Relaxed crystal structures

La2GaAl3 (R-3m), relaxed in r2SCAN:
{"group": "R-3m", "cell": {"a": 5.709, "c": 14.129}, "sites": [["La", "6c", 0, 0, 0.3753], ["Al", "9d", 0.5, 0, 0.5], ["Ga", "3a", 0, 0, 0]]}

LaCoAl2 (Cmcm), relaxed in PBEsol:
{"group": "Cmcm", "cell": {"a": 4.212, "b": 9.781, "c": 7.098}, "sites": [["La", "4c", 0, 0.452, 0.25], ["Co", "4c", 0, 0.7, 0.25], ["Al", "8f", 0, 0.168, 0.0547]]}

LaOsAl2 (Cmcm), relaxed in PBEsol:
{"group": "Cmcm", "cell": {"a": 4.173, "b": 10.297, "c": 7.451}, "sites": [["La", "4c", 0, 0.4414, 0.25], ["Os", "4c", 0, 0.7116, 0.25], ["Al", "8f", 0, 0.1648, 0.0552]]}

La2CoOsAl4 (P21/m), relaxed in r2SCAN:
{"group": "P2_1/m", "cell": {"a": 8.42, "b": 7.262, "c": 5.645, "beta": 112.43}, "sites": [["La", "2e", 0.2197, 0.25, 0.9022], ["La", "2e", 0.728, 0.25, 0.8965], ["Co", "2e", 0.3577, 0.25, 0.4158], ["Os", "2e", 0.8516, 0.25, 0.4147], ["Al", "4f", 0.0935, 0.0621, 0.3497], ["Al", "4f", 0.5815, 0.0541, 0.3445]]}

CaLaRh2Al4 (P21/m), relaxed in PBEsol:
{"group": "P2_1/m", "cell": {"a": 8.35, "b": 7.297, "c": 5.52, "beta": 112.23}, "sites": [["La", "2e", 0.2303, 0.25, 0.881], ["Ca", "2e", 0.7162, 0.25, 0.8912], ["Rh", "2e", 0.3516, 0.25, 0.42], ["Rh", "2e", 0.8633, 0.25, 0.4382], ["Al", "4f", 0.0739, 0.0528, 0.3075], ["Al", "4f", 0.5904, 0.0608, 0.3486]]}

CaLaCo2Al4 (P21/m), relaxed in PBEsol:
{"group": "P2_1/m", "cell": {"a": 8.162, "b": 7.101, "c": 5.395, "beta": 112.32}, "sites": [["La", "2e", 0.2318, 0.25, 0.9056], ["Ca", "2e", 0.7191, 0.25, 0.8981], ["Co", "2e", 0.3491, 0.25, 0.4011], ["Co", "2e", 0.8646, 0.25, 0.4436], ["Al", "4f", 0.0758, 0.0554, 0.3236], ["Al", "4f", 0.5946, 0.0591, 0.355]]}

CaLaCo2Al4 (P21/m), relaxed in r2SCAN:
{"group": "P2_1/m", "cell": {"a": 8.188, "b": 7.097, "c": 5.567, "beta": 111.52}, "sites": [["La", "2e", 0.2306, 0.25, 0.9136], ["Ca", "2e", 0.7231, 0.25, 0.9021], ["Co", "2e", 0.3515, 0.25, 0.4069], ["Co", "2e", 0.8614, 0.25, 0.4375], ["Al", "4f", 0.0805, 0.0577, 0.3407], ["Al", "4f", 0.5966, 0.0604, 0.3661]]}

CaYCo2Al4 (P21/m), relaxed in r2SCAN:
{"group": "P2_1/m", "cell": {"a": 8.03, "b": 7, "c": 5.509, "beta": 111.44}, "sites": [["Y", "2e", 0.2213, 0.25, 0.8873], ["Ca", "2e", 0.7225, 0.25, 0.8937], ["Co", "2e", 0.3548, 0.25, 0.4254], ["Co", "2e", 0.863, 0.25, 0.4406], ["Al", "4f", 0.0836, 0.0578, 0.3357], ["Al", "4f", 0.5865, 0.0593, 0.3429]]}

CaLa3Co4Al8 (Cmcm), relaxed in r2SCAN:
{"group": "Cmcm", "cell": {"a": 8.298, "b": 20.527, "c": 7.101}, "sites": [["Ca", "4c", 0, 0.2265, 0.25], ["La", "4c", 0, 0.7308, 0.25], ["La", "8g", 0.2476, 0.9769, 0.25], ["Co", "4c", 0, 0.3595, 0.25], ["Co", "4c", 0, 0.8483, 0.25], ["Co", "8g", 0.25, 0.1029, 0.25], ["Al", "8f", 0, 0.093, 0.0598], ["Al", "8f", 0, 0.4136, 0.5588], ["Al", "16h", 0.2437, 0.3366, 0.0571]]}

CaLaCoNiAl4 (P21/m), relaxed in PBEsol:
{"group": "P2_1/m", "cell": {"a": 8.237, "b": 7.056, "c": 5.403, "beta": 112.19}, "sites": [["La", "2e", 0.2359, 0.25, 0.9079], ["Ca", "2e", 0.7169, 0.25, 0.8953], ["Co", "2e", 0.3481, 0.25, 0.4007], ["Ni", "2e", 0.8623, 0.25, 0.4414], ["Al", "4f", 0.0763, 0.0555, 0.3208], ["Al", "4f", 0.5921, 0.0577, 0.3539]]}

CaLaCoNiAl4 (P21/m), relaxed in r2SCAN:
{"group": "P2_1/m", "cell": {"a": 8.24, "b": 7.071, "c": 5.581, "beta": 111.64}, "sites": [["La", "2e", 0.2346, 0.25, 0.9164], ["Ca", "2e", 0.7202, 0.25, 0.8997], ["Co", "2e", 0.3508, 0.25, 0.4082], ["Ni", "2e", 0.861, 0.25, 0.4385], ["Al", "4f", 0.0815, 0.058, 0.3385], ["Al", "4f", 0.5939, 0.0589, 0.3642]]}

La2GaAl3 (Fmmm), relaxed in r2SCAN:
{"group": "Fmmm", "cell": {"a": 8.821, "b": 8.995, "c": 15.272}, "sites": [["La", "8f", 0.25, 0.25, 0.25], ["La", "8h", 0, 0.2484, 0], ["Ga", "8i", 0, 0, 0.1669], ["Al", "8i", 0, 0, 0.3317], ["Al", "16n", 0.2481, 0, 0.0842]]}

La2GaAl3 (P-6m2), relaxed in r2SCAN:
{"group": "P-6m2", "cell": {"a": 4.406, "c": 9.013}, "sites": [["La", "2g", 0, 0, 0.2488], ["Ga", "1c", "1/3", "2/3", 0], ["Al", "1e", "2/3", "1/3", 0], ["Al", "1d", "1/3", "2/3", 0.5], ["Al", "1f", "2/3", "1/3", 0.5]]}
